Relaxed structures from a DFT study of these cases:
- W on Ga's site with added H near the interface of amorphous HfO2 on amorphous InGa3Zn2O8
- W on Ga's site near the interface of amorphous HfO2 on amorphous InGa3Zn2O8

They can include metastable forms and reference structures, such as a clean host or a free molecule. Learned potentials proposed many of the starting structures, and made any amorphous part.

A periodic cell (Ga29HHf40In10O160WZn20, charge +3, net moment 1 μB), relaxed in r2SCAN:
261
Lattice="11 0 0 0 11 0 0 0 25.96" pbc="T T T"
O 6.265 8.422 0.009
Ga 0.855 4.913 0.151
O 0.631 1.451 0.511
Ga 1.805 9.419 0.57
O 4.367 10.961 0.658
O 4.514 5.747 0.78
Zn 4.845 1.86 0.948
O 10.278 5.881 0.941
O 0.45 8.176 0.875
O 3.415 8.472 0.925
In 9.725 2.429 1.069
O 7.732 9.958 1.321
O 1.833 5.62 1.611
Zn 7.311 0.832 1.746
O 7.202 5.846 1.722
Zn 7.112 7.967 1.76
In 9.81 9.809 1.861
Zn 5.697 4.579 2.04
O 1.06 10.416 1.971
O 3.227 1.994 2.117
O 6.24 2.64 2.12
Ga 4.537 9.784 2.108
Ga 1.45 1.333 2.218
Zn 2.695 3.877 2.288
Ga 0.497 6.835 2.269
O 9.043 7.778 2.368
O 9.354 0.877 2.505
O 8.969 3.716 2.526
Ga 8.937 5.6 2.527
In 3.466 6.813 2.473
O 0.85 3.161 2.605
O 5.285 8.096 2.819
O 5.819 0.07 3.021
O 1.705 7.874 3.207
O 4.107 4.794 3.339
O 3.373 10.184 3.491
Zn 7.579 2.92 3.556
O 10.635 5.824 3.57
Zn 4.105 1.045 3.684
Ga 1.517 9.69 3.732
O 10.328 9.632 4.039
O 1.174 0.755 4.094
Ga 0.311 4.17 4.056
O 8.232 5.996 4.304
In 10.098 0.818 4.539
In 9.097 7.91 4.516
Ga 6.776 10.629 4.51
Ga 5.528 7.84 4.664
O 7.147 8.861 4.73
O 3.627 6.922 4.765
O 8.073 0.893 5.034
O 10.315 3.006 5.102
O 6.65 3.493 5.077
Ga 3.607 5.036 5.143
O 3.645 2.029 5.22
O 1.744 4.771 5.193
Ga 7.267 5.118 5.548
O 1.674 9.373 5.611
O 5.941 6.369 5.668
O 5.866 0.24 6.005
In 1.94 1.156 6.02
Ga 2.863 8.072 5.981
Zn 5.137 2.764 6.136
O 4.65 8.675 6.31
O 9.82 7.775 6.491
O 10.833 0.283 6.604
Zn 0.008 9.284 6.636
Ga 7.487 1.03 6.83
O 4.207 4.436 6.8
Zn 1.251 5.641 6.844
Ga 10.468 3.332 6.906
Ga 4.772 10.329 7.139
O 1.129 2.608 7.309
O 7.959 5.121 7.285
Zn 5.746 7.21 7.345
O 3.065 10.985 7.426
O 10.566 5.09 7.479
O 2.096 7.253 7.463
O 6.352 2.265 7.609
O 9.137 2.247 7.664
Ga 9.133 6.526 7.667
O 8.334 10.68 7.872
Ga 9.957 0.547 8.268
O 7.451 7.581 8.288
In 7.717 3.555 8.7
Ga 4.29 4.544 8.694
O 4.604 6.603 8.746
O 0.352 9.737 8.69
O 5.794 10.332 8.655
Zn 1.947 2.322 8.938
Ga 7.447 9.35 8.922
Ga 2.192 10.165 8.85
Zn 5.506 1.423 9.229
O 3.864 2.729 9.23
Ga 2.814 7.196 9.247
H 10.88 6.353 9.266
O 2.61 5.282 9.41
O 10.062 6.857 9.42
O 3.485 8.996 9.419
O 6.028 4.54 9.608
O 2.075 0.549 10.013
O 9.929 0.907 10.128
O 7.217 1.965 10.104
In 6.2 6.583 10.139
Ga 10.709 8.673 10.121
O 8.897 9.235 10.273
O 8.88 4.148 10.505
O 1.386 7.761 10.5
O 6.37 8.736 10.551
O 1.137 2.839 10.651
Ga 4.762 9.744 10.658
O 4.928 0.557 10.882
Ga 1.942 4.486 10.919
Ga 8.286 0.814 11.059
Zn 0.599 0.309 11.165
O 0.335 5.253 11.231
O 8.03 6.729 11.208
In 3.386 1.817 11.293
W 9.556 5.788 11.451
Zn 7.192 3.375 11.552
In 10.29 2.886 11.842
O 5.002 6.561 11.839
Ga 7.834 8.787 11.807
O 3.38 3.849 11.868
O 0.126 9.493 11.911
O 4.268 9.188 12.344
O 7.612 10.608 12.289
Ga 1.222 7.943 12.415
O 8.328 2.022 12.534
Ga 4.598 4.981 12.561
O 10.886 1.095 12.778
O 10.493 7.053 12.796
O 6.123 4.017 12.911
O 2.673 0.838 12.962
O 9.5 4.664 12.995
O 2.153 6.338 12.981
Zn 5.545 7.952 13.158
O 0.898 3.513 13.334
O 7.495 8.016 13.428
Zn 10.261 10.331 13.471
Zn 3.355 10.116 13.667
Hf 0.446 5.398 13.786
Hf 7.295 0.794 14.11
Hf 1.367 1.727 14.185
O 1.895 8.562 14.159
O 4.346 5.235 14.436
O 5.572 1.998 14.732
Zn 8.38 6.773 14.656
O 8.835 10.659 14.744
Hf 3.144 6.904 14.799
Hf 5.838 3.995 15.002
O 4.861 7.955 14.979
O 0.488 10.937 15.109
O 8.277 2.147 15.345
O 7.52 5.01 15.295
O 6.034 10.589 15.254
O 1.681 5.531 15.425
O 10.105 5.732 15.361
O 2.786 2.316 15.53
O 3.196 10.509 15.545
O 10.955 2.406 15.601
Hf 9.228 3.933 15.954
Hf 9.796 0.845 16.122
Hf 4.521 0.92 16.151
Hf 1.434 9.471 16.216
O 7.793 7.641 16.32
Hf 6.11 8.864 16.449
O 2.572 7.655 16.648
O 10.877 8.019 16.669
O 5.558 4.066 17.002
Hf 0.728 6.213 17.134
Hf 1.805 3.052 17.183
O 10.989 4.16 17.171
O 10.191 10.372 17.477
O 5.927 1.262 17.579
O 5.377 7.247 17.605
O 8.447 4.374 17.674
Hf 6.815 5.758 17.843
Hf 9.098 8.479 17.765
O 7.498 9.757 17.807
O 9.445 1.881 17.878
O 3.499 1.965 17.903
O 4.897 9.803 17.863
O 2.14 10.067 17.925
O 2.225 4.863 18.069
O 1.014 1.75 18.461
Hf 3.611 8.152 18.473
Hf 5.291 2.918 18.77
O 8.208 6.896 18.793
O 10.737 5.803 18.944
Hf 10.06 3.681 18.995
O 1.606 7.543 19.005
Hf 6.402 0.004 19.194
Hf 10.074 0.437 19.238
Hf 2.683 0.528 19.326
O 6.052 4.882 19.426
O 10.11 8.489 19.543
O 3.79 6.544 19.733
O 6.913 2.167 19.767
O 4.638 0.965 19.97
Hf 1.768 5.664 19.977
O 3.254 9.486 20.103
O 8.349 10.84 20.082
O 0.769 10.84 20.193
O 0.728 3.901 20.327
O 8.83 4.562 20.285
O 4.227 3.479 20.432
O 9.893 2.089 20.453
Hf 9.449 6.54 20.506
Hf 0.93 8.819 20.547
O 6.124 9.777 20.884
O 2.37 1.642 21.107
Hf 4.73 5.374 21.201
Hf 7.57 3.298 21.309
O 0.399 6.829 21.305
O 8.053 7.728 21.363
Hf 0.565 2.278 21.575
O 2.642 5.604 21.785
Hf 8.061 9.677 21.8
Hf 4.369 9.081 21.881
O 10.258 9.495 21.927
Hf 4.217 2.048 22
O 6.626 4.947 21.999
O 5.279 7.216 22.05
O 2.285 8.475 22.14
O 4.243 -0.001 22.527
O 6.229 2.166 22.501
O 9.123 5.75 22.518
O 8.725 2.819 22.902
O 4.242 4 22.901
Hf 7.214 6.727 22.988
Hf 1.645 6.812 23.106
O 0.53 3.478 23.158
O 0.423 0.96 23.27
O 7.115 8.78 23.464
O 8.644 10.801 23.469
Hf 10.629 10.181 23.738
Hf 9.693 4.363 23.842
O 3.184 1.763 24.025
O 0.368 8.265 24.004
O 4.226 8.949 24.037
Hf 7.124 2.219 24.403
O 3.093 6.363 24.44
O 0.291 5.831 24.492
O 5.778 5.978 24.499
Hf 3.946 10.899 24.567
O 6.083 0.355 24.683
Hf 1.298 2.171 24.727
Hf 4.154 4.495 24.787
O 8.418 6.737 24.774
O 8.054 3.976 25.016
O 1.923 10.435 25.017
Hf 7.487 9.97 25.148
O 5.453 3.03 25.392
Hf 10.179 7.405 25.397
Hf 4.613 7.485 25.382
O 10.685 3.527 25.535
O 9.582 9.458 25.473
O 2.348 3.832 25.558
Zn 7.234 5.513 25.812
O 8.213 1.31 25.898

A periodic cell (Ga29HHf40In10O160WZn20, charge +4), relaxed in r2SCAN:
261
Lattice="11 0 0 0 11 0 0 0 25.96" pbc="T T T"
O 6.283 8.441 -0.001
Ga 0.883 4.913 0.165
O 0.65 1.463 0.523
Ga 1.821 9.44 0.579
O 4.371 10.983 0.657
O 4.536 5.754 0.783
O 10.304 5.89 0.941
O 0.458 8.206 0.88
O 3.43 8.49 0.919
Zn 4.868 1.873 0.981
In 9.742 2.454 1.079
O 7.763 9.971 1.308
O 1.857 5.639 1.617
Zn 7.338 0.85 1.734
O 7.228 5.871 1.725
Zn 7.145 7.989 1.754
In 9.841 9.826 1.857
O 1.09 10.442 1.983
O 3.252 2.013 2.137
O 6.272 2.667 2.138
Zn 5.728 4.603 2.062
Ga 4.554 9.808 2.103
Ga 1.475 1.36 2.225
Zn 2.732 3.898 2.324
Ga 0.516 6.861 2.269
O 9.077 7.8 2.365
O 9.379 0.891 2.489
O 8.987 3.733 2.545
Ga 8.959 5.617 2.536
In 3.48 6.836 2.471
O 0.876 3.193 2.597
O 5.31 8.124 2.786
O 5.834 0.095 2.993
O 1.719 7.909 3.199
O 4.139 4.822 3.358
O 3.405 10.191 3.508
Zn 7.599 2.924 3.588
O 10.658 5.851 3.572
Zn 4.104 1.051 3.714
Ga 1.538 9.724 3.741
Ga 0.346 4.205 4.049
O 10.342 9.675 4.044
O 1.206 0.796 4.106
O 8.259 6.035 4.298
In 10.122 0.858 4.516
In 9.122 7.942 4.513
Ga 6.804 10.659 4.472
Ga 5.54 7.885 4.627
O 3.638 6.969 4.731
O 7.167 8.896 4.716
O 8.083 0.956 4.981
O 10.371 3.031 5.1
O 6.721 3.519 5.144
O 3.638 2.094 5.214
O 1.767 4.808 5.201
Ga 3.632 5.101 5.165
Ga 7.295 5.183 5.551
O 5.926 6.394 5.61
O 1.667 9.389 5.61
O 5.877 0.3 5.945
Ga 2.889 8.121 5.944
In 1.914 1.305 6.044
Zn 5.128 2.839 6.113
O 4.67 8.736 6.264
O 9.84 7.842 6.486
O 10.84 0.364 6.593
Zn 10.989 9.37 6.597
Ga 7.487 1.105 6.772
O 4.221 4.488 6.828
Zn 1.194 5.756 6.79
Ga 10.436 3.426 6.893
Ga 4.753 10.407 7.059
O 7.918 5.266 7.308
Zn 5.848 7.285 7.273
O 3.047 0.045 7.372
O 1.053 2.663 7.408
O 10.532 5.182 7.416
O 2.188 7.254 7.426
O 6.3 2.268 7.601
O 9.089 2.341 7.622
Ga 9.201 6.615 7.724
O 8.334 10.796 7.856
Ga 9.965 0.687 8.241
O 7.467 7.714 8.286
In 7.595 3.605 8.599
O 5.741 10.404 8.602
Ga 4.319 4.56 8.731
O 4.745 6.689 8.69
O 0.325 9.819 8.684
Ga 2.172 10.271 8.801
Ga 7.371 9.478 8.876
Zn 1.881 2.555 9.051
Ga 2.998 7.232 9.134
Zn 5.495 1.437 9.228
O 3.854 2.751 9.213
O 9.932 7.132 9.448
O 3.42 9.072 9.421
O 2.82 5.38 9.59
O 6.009 4.556 9.666
O 2.033 0.649 9.98
Ga 10.456 8.823 9.998
O 10.03 1.046 10.129
O 7.273 1.985 10.114
O 8.807 4.554 10.058
In 6.319 6.618 10.101
H 0.978 6.783 10.275
O 8.728 9.634 10.306
O 1.444 7.667 10.394
O 6.309 8.771 10.527
O 0.373 5.418 10.616
Ga 4.717 9.777 10.648
O 4.92 0.579 10.873
O 1.294 3.018 10.87
Ga 8.333 0.696 10.984
W 9.636 5.807 11.044
Zn 0.663 0.186 11.164
Ga 2.088 4.729 11.178
In 3.381 1.871 11.269
O 8.135 6.916 11.268
Zn 7.136 3.171 11.642
O 5.13 6.533 11.827
Ga 7.706 8.819 11.827
O 0.036 9.377 11.779
In 10.461 2.671 11.936
O 3.549 3.834 11.929
Ga 1.152 7.838 12.32
O 4.183 9.123 12.288
O 7.466 10.65 12.323
O 8.478 1.936 12.471
O 9.635 4.553 12.466
Ga 4.809 4.943 12.539
O 10.498 6.9 12.571
O 2.012 6.061 12.734
O 0.062 0.904 12.842
O 2.808 0.815 12.933
O 6.284 3.986 13.062
Zn 5.461 7.943 13.149
O 7.382 8.083 13.49
Zn 10.209 10.22 13.451
O 0.757 3.344 13.632
Zn 3.344 10.043 13.646
Hf 0.282 5.263 13.769
O 1.882 8.405 13.963
Hf 7.289 0.755 14.105
Hf 1.554 1.431 14.339
O 4.262 5.232 14.371
Zn 8.175 6.749 14.622
Hf 3.052 6.861 14.718
O 5.64 1.942 14.831
O 8.778 10.608 14.753
O 9.715 5.567 15.007
O 4.737 7.946 14.963
O 0.353 10.658 15.036
Hf 5.589 3.925 15.13
O 5.969 10.53 15.186
O 8.444 2.141 15.278
O 1.476 5.662 15.354
O 2.901 10.671 15.431
O 2.977 2.395 15.535
O 7.227 5.005 15.59
O 0.388 1.977 15.962
Hf 9.021 3.947 16.032
Hf 9.82 0.764 16.132
Hf 4.517 0.797 16.216
O 7.759 7.619 16.327
Hf 1.308 9.391 16.307
Hf 6.061 8.834 16.398
O 2.536 7.643 16.597
O 10.794 7.899 16.69
O 10.894 4.176 17.014
O 5.327 4.015 17.096
Hf 1.799 2.941 17.189
Hf 0.795 6.192 17.243
O 10.169 10.303 17.495
O 5.924 1.232 17.612
O 5.351 7.258 17.622
O 4.699 9.836 17.567
O 8.365 4.312 17.799
Hf 6.757 5.716 17.839
Hf 9.017 8.426 17.8
O 7.395 9.706 17.847
O 3.436 1.818 17.927
O 9.451 1.846 17.857
O 2.019 10.044 17.961
O 2.178 4.793 18.056
Hf 3.594 8.125 18.455
O 0.974 1.805 18.646
Hf 5.241 2.867 18.836
O 8.164 6.836 18.802
Hf 10.102 3.652 18.993
O 10.735 5.728 18.956
O 1.605 7.47 18.971
Hf 10.13 0.454 19.241
Hf 6.481 0.053 19.258
Hf 2.69 0.485 19.397
O 6.039 4.815 19.451
O 10.099 8.397 19.545
O 3.785 6.497 19.719
O 6.927 2.132 19.787
O 4.659 0.955 19.991
Hf 1.792 5.612 20.033
O 3.345 9.463 20.049
O 8.409 10.82 20.08
O 0.773 10.787 20.236
O 8.88 4.51 20.314
O 0.738 3.892 20.381
O 9.883 2.075 20.473
O 4.16 3.463 20.457
Hf 9.444 6.487 20.528
Hf 0.881 8.767 20.559
O 6.16 9.782 20.878
O 2.383 1.585 21.156
Hf 4.757 5.355 21.212
Hf 7.598 3.274 21.328
O 0.416 6.778 21.308
O 8.059 7.698 21.361
Hf 0.574 2.249 21.588
O 2.675 5.595 21.818
Hf 8.09 9.645 21.805
Hf 4.398 9.068 21.883
O 10.284 9.427 21.934
O 6.656 4.934 22.002
O 5.293 7.202 22.037
Hf 4.223 2.045 22.051
O 2.304 8.457 22.088
O 6.241 2.16 22.508
O 9.136 5.744 22.538
O 4.27 10.985 22.531
O 8.74 2.804 22.923
O 4.28 4.002 22.923
Hf 7.229 6.716 23.005
Hf 1.678 6.811 23.13
O 0.551 3.457 23.165
O 0.433 0.95 23.282
O 7.116 8.777 23.448
O 8.679 10.775 23.45
Hf 10.661 10.164 23.744
Hf 9.723 4.348 23.85
O 3.211 1.755 24.027
O 0.423 8.264 24.02
O 4.227 8.935 24.031
Hf 7.133 2.231 24.422
O 0.313 5.825 24.491
O 5.8 5.986 24.504
O 3.114 6.364 24.457
Hf 3.967 10.887 24.574
O 6.107 0.352 24.685
Hf 1.32 2.163 24.74
Hf 4.178 4.501 24.812
O 8.433 6.772 24.783
O 8.076 3.992 25.02
O 1.933 10.45 25.017
Hf 7.514 9.97 25.14
O 5.472 3.034 25.412
Hf 10.206 7.402 25.402
Hf 4.635 7.492 25.398
O 10.709 3.532 25.542
O 9.612 9.461 25.461
O 2.369 3.829 25.559
Zn 7.265 5.528 25.821
O 8.238 1.325 25.892

A periodic cell (Ga29HHf40In10O160WZn20, charge +4), relaxed in r2SCAN:
261
Lattice="11 0 0 0 11 0 0 0 25.96" pbc="T T T"
Ga 0.88 4.919 0.18
O 0.637 1.462 0.516
Ga 1.827 9.424 0.575
O 4.384 10.989 0.655
O 4.533 5.755 0.793
O 0.53 8.134 0.832
O 10.284 5.877 0.947
O 3.446 8.493 0.933
Zn 4.849 1.888 0.982
In 9.721 2.46 1.074
O 7.728 9.992 1.312
O 1.848 5.638 1.635
Zn 7.305 0.865 1.741
O 7.212 5.872 1.732
Zn 7.142 7.995 1.763
In 9.811 9.859 1.857
O 1.038 10.421 1.954
O 3.23 2.019 2.13
O 6.254 2.673 2.14
Zn 5.704 4.61 2.106
Ga 4.56 9.816 2.107
Ga 1.451 1.363 2.217
Zn 2.714 3.902 2.345
Ga 0.499 6.859 2.266
O 9.091 7.83 2.325
O 9.357 0.906 2.495
Ga 8.937 5.601 2.528
In 3.465 6.853 2.494
O 0.852 3.203 2.594
O 8.975 3.723 2.561
O 5.318 8.136 2.802
O 5.817 0.101 3.022
O 1.68 7.906 3.225
O 4.087 4.85 3.391
O 3.367 10.204 3.463
Zn 7.594 2.891 3.605
O 10.613 5.868 3.571
Zn 4.079 1.051 3.711
Ga 1.508 9.732 3.717
Ga 0.31 4.212 4.04
O 1.171 0.802 4.071
O 10.323 9.678 4.054
O 8.221 6.064 4.283
In 10.101 0.882 4.527
In 9.145 7.935 4.484
Ga 6.8 10.677 4.5
Ga 5.564 7.908 4.643
O 3.633 7.023 4.749
O 7.206 8.914 4.711
O 8.059 1.014 4.97
O 10.355 3.064 5.127
O 6.65 3.558 5.088
O 3.599 2.046 5.232
O 1.658 4.944 5.195
Ga 3.53 5.162 5.192
Ga 7.254 5.194 5.532
O 5.926 6.433 5.644
O 1.696 9.493 5.592
O 5.9 0.299 5.989
In 1.898 1.185 6.046
Ga 2.913 8.21 5.955
Zn 5.096 2.841 6.087
O 4.691 8.788 6.264
O 10.094 7.639 6.413
Zn 0.844 6.149 6.511
O 10.792 0.338 6.559
Zn 0.015 9.367 6.597
Ga 7.511 1.135 6.793
O 4.195 4.495 6.78
Ga 10.48 3.43 6.927
Ga 4.778 10.429 7.127
O 7.956 5.224 7.262
Zn 5.801 7.318 7.309
O 3.061 0.043 7.436
O 1.02 2.533 7.431
O 2.092 7.374 7.386
O 6.295 2.301 7.574
O 9.095 2.35 7.63
O 10.584 5.16 7.57
Ga 9.134 6.624 7.703
O 8.359 10.806 7.852
O 7.533 7.76 8.109
Ga 9.992 0.678 8.273
In 7.584 3.619 8.6
O 0.3 9.848 8.644
Ga 4.248 4.569 8.663
O 4.641 6.747 8.676
O 5.793 10.41 8.652
Ga 7.454 9.458 8.857
Ga 2.161 10.241 8.85
Zn 1.896 2.431 9.042
Ga 2.831 7.262 9.134
Zn 5.482 1.5 9.224
O 3.832 2.75 9.175
H 0.28 5.267 9.222
O 3.465 9.082 9.418
O 2.758 5.386 9.513
O 9.846 7.059 9.457
O 5.937 4.598 9.569
O 1.996 0.594 10.045
Ga 10.627 8.751 10.018
O 9.939 1.093 10.146
O 7.207 2.046 10.118
In 6.144 6.608 10.142
O 0.243 5.171 10.204
O 8.595 4.443 10.289
O 1.369 7.824 10.324
O 8.831 9.484 10.265
O 6.363 8.732 10.468
Ga 4.792 9.805 10.595
O 4.93 0.614 10.867
O 1.357 2.952 10.878
Ga 8.264 0.783 10.983
W 9.576 5.837 10.995
Ga 2.052 4.688 11.057
O 8.01 6.786 11.237
In 3.393 1.872 11.279
Zn 7.276 3.363 11.621
Zn 1.051 10.983 11.56
Ga 7.782 8.804 11.747
In 10.483 2.532 11.792
O 3.564 3.836 11.86
O 5.015 6.568 11.896
O 0.042 9.325 11.901
Ga 1.208 7.729 12.163
O 9.913 4.451 12.33
O 4.418 9.254 12.316
O 7.533 10.628 12.274
O 10.46 6.8 12.378
O 8.396 1.969 12.512
O 1.872 5.898 12.531
Ga 4.769 4.938 12.558
O 2.632 0.642 12.814
O 10.97 0.889 12.918
O 6.294 4.054 13.07
Zn 5.564 7.98 13.163
O 7.499 8.083 13.427
Zn 10.114 10.172 13.453
O 0.856 3.237 13.723
Hf 0.356 5.114 13.738
Zn 3.378 9.965 13.655
O 2.045 8.263 13.758
Hf 7.3 0.797 14.059
Hf 1.536 1.348 14.377
O 4.217 5.202 14.393
Zn 8.216 6.76 14.611
O 5.649 1.948 14.815
Hf 3.116 6.895 14.778
O 8.726 10.612 14.776
O 9.716 5.521 14.887
O 4.826 7.926 14.98
O 0.321 10.576 15.039
Hf 5.604 3.932 15.117
O 5.952 10.534 15.182
O 8.456 2.152 15.282
O 1.505 5.696 15.325
O 2.877 10.626 15.419
O 2.997 2.31 15.535
O 7.228 5.033 15.601
O 0.419 1.877 16.018
Hf 9.018 3.967 15.996
Hf 9.798 0.74 16.14
Hf 4.528 0.771 16.213
O 7.793 7.644 16.307
Hf 6.098 8.86 16.41
Hf 1.25 9.422 16.413
O 2.544 7.694 16.601
O 10.793 7.87 16.699
O 10.906 4.162 16.961
O 5.34 4.017 17.091
Hf 1.818 2.916 17.188
Hf 0.82 6.171 17.221
O 10.252 10.282 17.502
O 5.922 1.235 17.614
O 5.377 7.272 17.633
O 4.719 9.845 17.575
O 8.39 4.315 17.782
Hf 6.764 5.708 17.833
Hf 9.033 8.415 17.808
O 9.444 1.806 17.87
O 7.438 9.729 17.852
O 3.442 1.829 17.954
O 2.187 4.783 18.046
O 2.046 10.092 18.009
Hf 3.619 8.136 18.473
O 0.968 1.846 18.674
Hf 5.251 2.873 18.836
O 8.176 6.835 18.793
O 10.747 5.72 18.929
Hf 10.116 3.642 18.973
O 1.621 7.484 18.966
Hf 6.496 0.066 19.272
Hf 10.142 0.45 19.263
Hf 2.708 0.509 19.435
O 6.049 4.814 19.447
O 10.113 8.4 19.551
O 3.796 6.494 19.714
O 6.94 2.134 19.786
O 4.675 0.963 20.011
Hf 1.799 5.62 20.028
O 3.373 9.466 20.064
O 8.421 10.823 20.096
O 8.889 4.502 20.288
O 0.792 10.797 20.254
O 0.732 3.913 20.39
O 9.885 2.079 20.479
O 4.174 3.467 20.461
Hf 9.456 6.476 20.518
Hf 0.892 8.773 20.574
O 6.176 9.79 20.893
O 2.386 1.615 21.177
Hf 4.763 5.356 21.215
Hf 7.619 3.275 21.329
O 0.425 6.78 21.299
O 8.077 7.694 21.357
Hf 0.57 2.275 21.601
O 2.679 5.601 21.815
Hf 8.108 9.639 21.816
Hf 4.413 9.072 21.896
O 10.297 9.444 21.936
O 6.664 4.931 21.997
O 5.306 7.204 22.036
Hf 4.231 2.057 22.066
O 2.313 8.457 22.098
O 6.251 2.164 22.504
O 9.146 5.727 22.508
O 4.264 10.991 22.536
O 8.743 2.819 22.939
O 4.284 4.011 22.929
Hf 7.24 6.708 22.998
Hf 1.679 6.808 23.136
O 0.538 3.477 23.178
O 0.438 0.959 23.287
O 7.149 8.763 23.46
O 8.693 10.772 23.465
Hf 10.672 10.171 23.758
Hf 9.706 4.376 23.88
O 3.207 1.762 24.039
O 0.398 8.256 24.002
O 4.248 8.939 24.041
Hf 7.131 2.228 24.423
O 0.319 5.829 24.503
O 5.802 5.983 24.504
O 3.12 6.375 24.457
Hf 3.961 10.89 24.578
O 6.106 0.349 24.67
Hf 1.312 2.183 24.742
Hf 4.178 4.506 24.822
O 8.461 6.69 24.76
O 1.933 10.429 25.011
O 8.073 3.971 25.055
Hf 7.513 9.982 25.149
O 5.466 3.03 25.406
Hf 10.204 7.403 25.41
Hf 4.644 7.49 25.409
O 9.618 9.458 25.489
O 10.707 3.538 25.553
O 2.366 3.841 25.562
Zn 7.245 5.515 25.831
O 8.23 1.308 25.89
O 6.31 8.421 25.952
